Relaxed structures: ZrNi6Al

In ZrNi6Al, one Ni atom in 24 (next to 4 Al and 8 Ni) was replaced by Cu or Zn. All runs used one cell of 32 atoms, in which the atoms and the lattice relaxed.

ZrNi6Al (P4/mmm), relaxed in r2SCAN (our DFT code):
{"group": "P4/mmm", "cell": {"a": 3.664, "c": 7.069}, "sites": [["Al", "1b", 0, 0, 0.5], ["Ni", "1c", 0.5, 0.5, 0], ["Ni", "1d", 0.5, 0.5, 0.5], ["Ni", "4i", 0, 0.5, 0.2659], ["Zr", "1a", 0, 0, 0]]}

ZrNi6Al (P4/mmm), relaxed in PBEsol (our DFT code):
{"group": "P4/mmm", "cell": {"a": 3.644, "c": 7.075}, "sites": [["Al", "1b", 0, 0, 0.5], ["Ni", "1c", 0.5, 0.5, 0], ["Ni", "1d", 0.5, 0.5, 0.5], ["Ni", "4i", 0, 0.5, 0.2644], ["Zr", "1a", 0, 0, 0]]}

ZrNi6Al (P4/mmm), relaxed in N12 (VASP):
{"group": "P4/mmm", "cell": {"a": 3.649, "c": 7.087}, "sites": [["Al", "1b", 0, 0, 0.5], ["Ni", "1c", 0.5, 0.5, 0], ["Ni", "1d", 0.5, 0.5, 0.5], ["Ni", "4i", 0, 0.5, 0.2648], ["Zr", "1a", 0, 0, 0]]}

ZrNi6Al (P4/mmm), relaxed in HSE06 (our DFT code):
{"group": "P4/mmm", "cell": {"a": 3.654, "c": 7.081}, "sites": [["Al", "1b", 0, 0, 0.5], ["Ni", "1c", 0.5, 0.5, 0], ["Ni", "1d", 0.5, 0.5, 0.5], ["Ni", "4i", 0, 0.5, 0.2646], ["Zr", "1a", 0, 0, 0]]}

Cu substituting for Ni (next to 4 Al and 8 Ni) in ZrNi6Al (P4/mmm), 1 in 24, relaxed in r2SCAN (our DFT code):
{"group": "I4/mmm", "cell": {"a": 7.351, "c": 14.093}, "sites": [["Al", "8h", 0.2468, 0.2468, 0], ["Cu", "2b", 0, 0, 0.5], ["Ni", "2a", 0, 0, 0], ["Ni", "4c", 0, 0.5, 0], ["Ni", "4d", 0, 0.5, 0.25], ["Ni", "4e", 0, 0, 0.2513], ["Ni", "16n", 0, 0.2497, 0.1175], ["Ni", "16n", 0, 0.2513, 0.3834], ["Zr", "8f", 0.25, 0.25, 0.25]]}

Cu substituting for Ni (next to 4 Al and 8 Ni) in ZrNi6Al (P4/mmm), 1 in 24, relaxed in PBEsol (our DFT code):
{"group": "I4/mmm", "cell": {"a": 7.309, "c": 14.111}, "sites": [["Al", "8h", 0.2468, 0.2468, 0], ["Cu", "2b", 0, 0, 0.5], ["Ni", "2a", 0, 0, 0], ["Ni", "4c", 0, 0.5, 0], ["Ni", "4d", 0, 0.5, 0.25], ["Ni", "4e", 0, 0, 0.2513], ["Ni", "16n", 0, 0.2497, 0.1183], ["Ni", "16n", 0, 0.2512, 0.3826], ["Zr", "8f", 0.25, 0.25, 0.25]]}

Cu substituting for Ni (next to 4 Al and 8 Ni) in ZrNi6Al (P4/mmm), 1 in 24, relaxed in N12 (VASP):
{"group": "I4/mmm", "cell": {"a": 7.317, "c": 14.145}, "sites": [["Al", "8h", 0.2464, 0.2464, 0], ["Cu", "2b", 0, 0, 0.5], ["Ni", "2a", 0, 0, 0], ["Ni", "4c", 0, 0.5, 0], ["Ni", "4d", 0, 0.5, 0.25], ["Ni", "4e", 0, 0, 0.2515], ["Ni", "16n", 0, 0.2496, 0.1183], ["Ni", "16n", 0, 0.2515, 0.3829], ["Zr", "8f", 0.25, 0.25, 0.25]]}

Cu substituting for Ni (next to 4 Al and 8 Ni) in ZrNi6Al (P4/mmm), 1 in 24, relaxed in HSE06 (our DFT code):
{"group": "I4/mmm", "cell": {"a": 7.326, "c": 14.147}, "sites": [["Al", "8h", 0.2452, 0.2452, 0], ["Cu", "2b", 0, 0, 0.5], ["Ni", "2a", 0, 0, 0], ["Ni", "4c", 0, 0.5, 0], ["Ni", "4d", 0, 0.5, 0.25], ["Ni", "4e", 0, 0, 0.2516], ["Ni", "16n", 0, 0.2496, 0.1184], ["Ni", "16n", 0, 0.2516, 0.3829], ["Zr", "8f", 0.25, 0.25, 0.25]]}

Zn substituting for Ni (next to 4 Al and 8 Ni) in ZrNi6Al (P4/mmm), 1 in 24, relaxed in r2SCAN (our DFT code):
{"group": "I4/mmm", "cell": {"a": 7.379, "c": 14.047}, "sites": [["Al", "8h", 0.2424, 0.2424, 0], ["Ni", "2a", 0, 0, 0], ["Ni", "4c", 0, 0.5, 0], ["Ni", "4d", 0, 0.5, 0.25], ["Ni", "4e", 0, 0, 0.2527], ["Ni", "16n", 0, 0.2495, 0.1184], ["Ni", "16n", 0, 0.2525, 0.3843], ["Zn", "2b", 0, 0, 0.5], ["Zr", "8f", 0.25, 0.25, 0.25]]}

Zn substituting for Ni (next to 4 Al and 8 Ni) in ZrNi6Al (P4/mmm), 1 in 24, relaxed in PBEsol (our DFT code):
{"group": "I4/mmm", "cell": {"a": 7.337, "c": 14.063}, "sites": [["Al", "8h", 0.2422, 0.2422, 0], ["Ni", "2a", 0, 0, 0], ["Ni", "4c", 0, 0.5, 0], ["Ni", "4d", 0, 0.5, 0.25], ["Ni", "4e", 0, 0, 0.2526], ["Ni", "16n", 0, 0.2495, 0.1192], ["Ni", "16n", 0, 0.2525, 0.3834], ["Zn", "2b", 0, 0, 0.5], ["Zr", "8f", 0.25, 0.25, 0.25]]}

Zn substituting for Ni (next to 4 Al and 8 Ni) in ZrNi6Al (P4/mmm), 1 in 24, relaxed in N12 (VASP):
{"group": "I4/mmm", "cell": {"a": 7.351, "c": 14.075}, "sites": [["Al", "8h", 0.2421, 0.2421, 0], ["Ni", "2a", 0, 0, 0], ["Ni", "4c", 0, 0.5, 0], ["Ni", "4d", 0, 0.5, 0.25], ["Ni", "4e", 0, 0, 0.2527], ["Ni", "16n", 0, 0.2494, 0.1191], ["Ni", "16n", 0, 0.2526, 0.3839], ["Zn", "2b", 0, 0, 0.5], ["Zr", "8f", 0.25, 0.25, 0.25]]}

Zn substituting for Ni (next to 4 Al and 8 Ni) in ZrNi6Al (P4/mmm), 1 in 24, relaxed in HSE06 (our DFT code):
{"group": "I4/mmm", "cell": {"a": 7.361, "c": 14.075}, "sites": [["Al", "8h", 0.2402, 0.2402, 0], ["Ni", "2a", 0, 0, 0], ["Ni", "4c", 0, 0.5, 0], ["Ni", "4d", 0, 0.5, 0.25], ["Ni", "4e", 0, 0, 0.2527], ["Ni", "16n", 0, 0.2496, 0.1193], ["Ni", "16n", 0, 0.2523, 0.3839], ["Zn", "2b", 0, 0, 0.5], ["Zr", "8f", 0.25, 0.25, 0.25]]}
